Relaxed crystal structures

CsCrO2 (I-42d), relaxed in r2SCAN+U:
{"group": "I-42d", "cell": {"a": 6.159, "c": 7.661}, "sites": [["Cs", "4a", 0, 0, 0], ["Cr", "4b", 0, 0, 0.5], ["O", "8d", 0.4196, 0.25, 0.125]]}

CsCrO2 (C2/m), relaxed in r2SCAN+U:
{"group": "C2/m", "cell": {"a": 12.924, "b": 4.984, "c": 5.693, "beta": 91.92}, "sites": [["Cs", "4i", 0.2001, 0, 0.2447], ["Cr", "4i", 0.4976, 0, 0.2501], ["O", "4i", 0.4024, 0, 0.0022], ["O", "4i", 0.4029, 0, 0.5094]]}

Cr3O4 (P-1), relaxed in r2SCAN+U:
{"group": "P-1", "cell": {"a": 2.977, "b": 4.997, "c": 5.324, "alpha": 79.9, "beta": 101.96, "gamma": 86.85}, "sites": [["Cr", "1a", 0, 0, 0], ["Cr", "1e", 0.5, 0.5, 0], ["Cr", "1f", 0.5, 0, 0.5], ["O", "2i", 0.1016, 0.289, 0.2052], ["O", "2i", 0.5864, 0.8028, 0.2081]]}

KCr3O4 (Pmmm), relaxed in r2SCAN+U:
{"group": "Pmmm", "cell": {"a": 3.073, "b": 2.956, "c": 11.276}, "sites": [["K", "1h", 0.5, 0.5, 0.5], ["Cr", "1b", 0.5, 0, 0], ["Cr", "2r", 0, 0.5, 0.2369], ["O", "2q", 0, 0, 0.1141], ["O", "2q", 0, 0, 0.3421]]}
